Relaxed surfaces of NaRb2PO4 (P213)

Miller indices refer to the conventional cell with roughly a = 8.1 Å. A slab's termination, or an adsorbate's site, needn't be the most stable one. Unless it was free, the lattice is the bulk crystal's, which may come from another functional.

A (110) slab (8 Na, 32 O, 8 P and 16 Rb atoms), relaxed in r2SCAN with the first 28 atoms held:
64
Lattice="8.1364 0 0 0 11.5066 0 0 0 26.6657" pbc="T T F"
O 7.755 10.051 11.223
P 8.003 0 11.705
Rb 2.096 8.63 11.807
Rb 3.84 0.323 11.895
Na 6.106 2.877 11.89
Rb 1.972 2.965 11.895
P 0.134 5.564 11.895
O 7.381 6.821 11.895
Na 6.099 8.634 11.895
O 6.632 0.662 12.017
Rb 4.297 5.753 12.218
O 1.505 5.876 12.556
O 7.582 4.42 12.689
O 0.755 0 12.962
O 4.823 2.877 13.703
O 3.514 9.964 13.977
O 5.573 8.508 14.109
Rb 0.229 8.63 14.448
O 2.564 2.215 14.649
Na 2.037 0 14.776
Rb 7.908 2.553 14.771
Na 2.031 5.749 14.771
O 3.313 7.562 14.771
P 4.202 8.819 14.771
Rb 6.04 11.419 14.771
Rb 6.164 5.753 14.859
P 3.935 2.877 14.96
O 3.687 4.333 15.443
Rb 4.613 5.784 7.229
O 5.149 8.486 8.157
O 5.433 3.007 8.309
O 2.994 3.803 8.287
Rb 0.089 3.039 8.733
O 2.829 7.544 8.708
Rb 5.793 11.405 8.899
P 4.093 3.033 9.074
P 4.009 8.427 9.197
Na 2.133 11.502 9.191
Rb 7.647 7.747 9.292
O 3.612 1.59 9.377
O 3.504 9.859 9.546
Na 2.499 5.532 9.677
O 4.278 3.775 10.439
O 0.407 5.117 10.429
O 4.553 7.798 10.512
O 0.549 0.8 10.55
O 4.618 2.076 16.116
O 0.485 6.585 16.154
O 4.476 9.266 16.236
O 0.21 10.608 16.227
Na 6.567 8.851 16.988
O 7.572 4.524 17.12
O 7.68 1.287 17.289
Rb 3.579 6.636 17.374
Na 6.201 2.881 17.475
P 8.078 5.956 17.468
P 0.025 11.35 17.591
Rb 1.725 2.978 17.767
Rb 4.158 11.344 17.932
O 6.897 6.839 17.958
O 7.062 10.58 18.378
O 1.365 11.376 18.357
O 1.081 5.897 18.508
Rb 0.544 8.599 19.436

A (111) slab (12 Na, 48 O, 12 P and 24 Rb atoms), relaxed in r2SCAN with the first 36 atoms held:
96
Lattice="11.5066 0 0 5.7533 9.965 0 0 0 30.5208" pbc="T T F"
Rb 3.2 1.474 12.648
Rb 8.63 2.034 12.648
Rb 5.43 6.457 12.648
Rb 11.507 6.643 13.176
Na 5.753 3.322 13.96
Na 11.511 3.319 13.952
Na 8.625 8.302 13.952
Na 14.383 8.309 13.952
O 6.425 1.152 14.16
O 3.539 3.825 14.16
O 7.296 4.988 14.16
O 1.456 0.076 14.36
O 10.713 1.223 14.36
O 5.091 8.666 14.36
O 9.698 4.366 14.692
O 14.383 6.216 14.692
O 10.439 9.348 14.692
P 0 0 14.897
P 5.942 0.109 15.206
P 2.877 4.764 15.206
P 8.441 5.092 15.206
O 12.927 4.283 15.457
O 8.752 6.593 15.457
O 12.84 9.054 15.457
Rb 8.542 1.61 16.267
Rb 2.877 1.762 16.267
Rb 5.841 6.593 16.267
O 0 0 16.436
Rb 11.507 6.643 16.41
O 5.631 0.846 16.537
O 7.958 4.453 16.537
O 3.671 4.665 16.537
Rb 11.183 3.135 17.345
Rb 14.707 8.117 17.345
Rb 8.63 8.678 17.345
Rb 5.753 3.322 17.873
Rb 9.084 4.854 8.212
Rb 14.268 5.44 8.212
Rb 11.168 9.637 8.212
O 11.831 4.489 9.163
O 9.479 7.44 9.163
O 13.21 8.001 9.163
Na 8.557 1.444 9.434
Na 2.725 1.832 9.434
O 6.406 2.003 9.445
O 4.286 3.416 9.445
O 6.569 4.546 9.445
Na 5.978 6.689 9.434
P 5.753 3.322 9.963
O 10.055 2.92 10.079
Na 11.507 6.643 10.107
O 15.457 7.248 10.079
O 9.008 9.762 10.079
P 11.435 3.573 10.358
P 14.201 8.117 10.358
P 8.883 8.24 10.358
O 12.522 2.505 10.619
O 7.416 7.833 10.619
O 14.583 9.591 10.619
O 5.753 3.322 11.514
Rb 0 0 11.574
O 11.318 4.474 11.616
O 13.48 7.564 11.616
O 9.723 7.892 11.616
Rb 14.261 4.783 11.712
Rb 8.518 5.188 11.712
Rb 11.741 9.959 11.712
Na 0 0 18.716
Na 5.712 0.063 18.797
Na 8.596 4.915 18.797
Na 2.952 4.987 18.797
O 9.188 0.251 18.9
O 1.377 1.882 18.9
O 10.795 5.384 18.89
O 12.953 6.656 18.89
O 6.695 7.831 18.9
O 10.772 7.89 18.89
O 3.61 0.75 19.099
O 9.052 2.751 19.099
O 4.598 6.463 19.099
P 11.507 6.643 19.461
P 8.693 1.422 19.807
P 2.639 1.726 19.807
P 5.928 6.817 19.807
O 7.154 1.333 19.961
O 3.331 3.103 19.961
O 6.775 5.529 19.961
Rb 11.337 3.556 20.92
Rb 14.265 8.04 20.92
Rb 8.917 8.334 20.92
O 11.507 6.643 20.99
O 2.19 1.155 21.171
O 9.412 1.319 21.171
O 5.659 7.491 21.171
Rb 5.753 3.322 21.361
Rb 0 0 22.248

A (100) slab (8 Na, 32 O, 8 P and 16 Rb atoms), relaxed in r2SCAN with the first 28 atoms held:
64
Lattice="8.1364 0 0 0 8.1364 0 0 0 32.1664" pbc="T T F"
O 0.555 7.755 12.545
O 4.823 3.313 13.294
O 3.687 5.573 13.494
O 6.632 0.555 13.668
Rb 3.84 0.229 13.82
P 8.003 8.003 13.915
P 3.935 4.202 14.183
Rb 7.908 3.84 14.278
O 2.564 3.514 14.431
O 7.755 6.632 14.604
O 0.755 0.755 14.804
O 4.623 4.45 15.554
Rb 2.096 6.04 16.021
Na 2.037 2.037 16.086
Rb 6.04 1.972 16.145
Na 6.099 6.106 16.08
O 3.514 0.382 16.613
O 7.381 4.823 17.362
O 0.382 2.564 17.563
O 5.573 7.582 17.736
Rb 0.229 7.908 17.889
P 4.202 0.134 17.984
P 0.134 3.935 18.251
Rb 4.297 4.297 18.346
O 1.505 4.623 18.499
O 4.45 1.505 18.672
O 3.313 7.381 18.872
O 7.582 3.687 19.622
Rb 6.151 2.217 8.108
O 3.244 0.389 8.587
Na 2.381 2.495 8.984
Rb 4.283 5.514 9.206
O 7.122 4.709 9.292
O 0.245 2.502 9.52
O 5.558 8.025 9.569
Rb 0.37 7.565 9.651
P 4.138 0.442 9.856
O 1.488 4.655 9.94
P 0.088 3.961 10.07
O 4.256 1.948 10.264
O 3.485 7.732 10.979
O 7.841 3.87 11.567
Na 6.072 2.153 11.888
Na 2.069 6.09 11.98
Rb 1.935 2.128 12.084
Rb 6.09 6.129 12.07
Rb 2.046 2.061 20.097
Rb 6.202 6.196 20.083
Na 6.067 2.022 20.187
Na 2.064 6.221 20.278
O 0.295 7.938 20.599
O 4.651 3.664 21.187
O 3.88 6.016 21.902
P 8.048 8.029 22.097
O 6.649 0.587 22.227
P 3.999 4.51 22.311
Rb 7.766 3.497 22.516
O 2.578 3.957 22.598
O 7.892 6.57 22.646
O 1.014 0.641 22.875
Rb 3.853 1.446 22.96
Na 5.756 6.563 23.182
O 4.892 4.457 23.579
Rb 1.985 6.285 24.059

A (221) slab (16 Na, 64 O, 16 P and 32 Rb atoms), relaxed in r2SCAN with the first 54 atoms held:
128
Lattice="11.5066 0 0 5.7533 17.2599 0 0 0 28.7144" pbc="T T F"
O 8.752 10.269 12.124
O 5.753 13.78 12.149
Rb 16.937 17.044 12.171
P 8.441 8.756 12.291
O 6.425 4.681 12.357
P 2.877 8.441 12.381
O 10.713 4.803 12.53
Rb 5.753 0.108 12.628
O 1.456 3.7 12.843
O 12.927 8.046 12.753
Na 2.872 1.915 12.924
Na 8.63 1.922 12.922
Rb 5.841 10.489 12.904
Rb 11.507 10.577 13.029
O 10.845 2.376 13.217
O 4.685 3.124 13.351
P 11.507 3.773 13.38
Rb 8.63 12.789 13.374
Rb 14.707 12.25 13.527
P 5.942 3.962 13.647
O 7.958 8.504 13.747
O 3.671 8.708 13.689
O 7.296 16.043 14.025
O 8.63 0.109 14.204
O 7.087 3.048 14.167
Rb 2.877 5.841 14.219
Rb 8.542 5.695 14.26
Na 5.753 14.385 14.286
Na 11.511 14.38 14.28
O 15.045 14.923 14.342
O 5.631 5.033 14.729
O 9.698 15.589 14.707
O 2.999 0.68 14.836
O 11.507 4.191 14.861
Rb 11.183 7.455 14.883
P 8.441 16.427 15.004
O 6.425 12.352 15.069
P 14.383 16.112 15.093
O 10.713 12.474 15.243
Rb 5.753 7.779 15.34
O 12.927 15.717 15.465
Rb 11.595 0.9 15.616
Na 8.63 9.593 15.634
Na 14.379 9.586 15.636
O 12.963 11.371 15.555
Rb 5.753 0.988 15.741
O 10.845 10.047 15.929
Rb 2.877 3.2 16.086
O 4.685 10.795 16.063
P 11.507 11.444 16.092
Rb 8.953 2.661 16.239
P 5.942 11.633 16.36
O 15.177 16.379 16.401
O 7.958 16.175 16.459
Rb 14.274 15.173 8.145
Rb 5.67 2.339 8.252
O 7.589 0.455 8.449
Rb 9.275 14.567 8.459
O 3.992 0.046 8.699
O 2.886 2.311 9.123
Na 5.794 16.178 9.163
O 8.683 2.536 9.466
O 11.995 14.437 9.463
O 9.861 0.271 9.554
P 3.064 0.87 9.639
P 8.494 1.013 9.588
Na 11.694 16.705 9.716
O 1.694 0.146 9.789
Rb 5.091 9.099 9.869
O 16.265 14.313 9.867
O 7.149 13.483 10.044
Rb 11.582 2.592 10.079
Na 14.432 11.645 10.444
Na 8.51 11.665 10.429
O 5.2 11.903 10.51
O 10.276 12.955 10.583
P 5.719 13.367 10.65
Rb 8.565 5.045 10.79
P 11.606 13.705 10.788
O 7.783 0.661 10.93
O 3.739 0.905 11.038
Rb 3.632 4.283 11.09
O 12.752 12.773 11.24
O 7.239 8.375 11.347
O 14.415 9.727 11.51
O 3.604 7.288 11.607
Rb 14.278 15.279 11.742
Rb 8.609 15.514 11.698
Na 11.48 6.758 11.807
O 11.407 14.794 11.88
O 9.654 7.879 11.969
Na 5.788 6.881 12.392
O 12.966 6.39 16.652
O 9.088 7.63 16.658
O 7.065 10.668 16.828
Na 11.483 4.671 17.068
O 9.189 5.152 17.071
Na 5.874 4.734 17.173
O 3.337 7.98 17.2
Rb 14.415 12.953 17.224
Rb 8.659 12.845 17.288
O 3.702 5.484 17.418
O 5.677 12.717 17.432
Rb 11.088 15.265 17.458
P 2.675 6.634 17.608
O 11.506 11.92 17.555
O 0.862 2.531 17.71
P 8.706 6.513 17.662
O 6.778 2.531 17.786
O 7.163 6.484 17.817
O 4.353 1.901 18.02
Na 2.528 0.671 18.058
Na 8.359 0.344 18.188
Rb 5.714 15.612 18.168
Rb 11.397 8.656 18.253
O 10.14 1.584 18.469
Rb 5.668 8.731 18.58
O 6.165 0.286 18.691
P 5.749 1.79 18.717
P 11.559 1.996 18.954
O 9.419 6.726 19.019
O 13.657 6.658 19.062
O 0.8 0.747 19.46
Rb 8.43 3.738 19.711
Rb 3.126 3.761 19.75
O 11.458 3.152 19.967
O 5.734 2.448 20.083
Rb 11.512 5.762 20.48
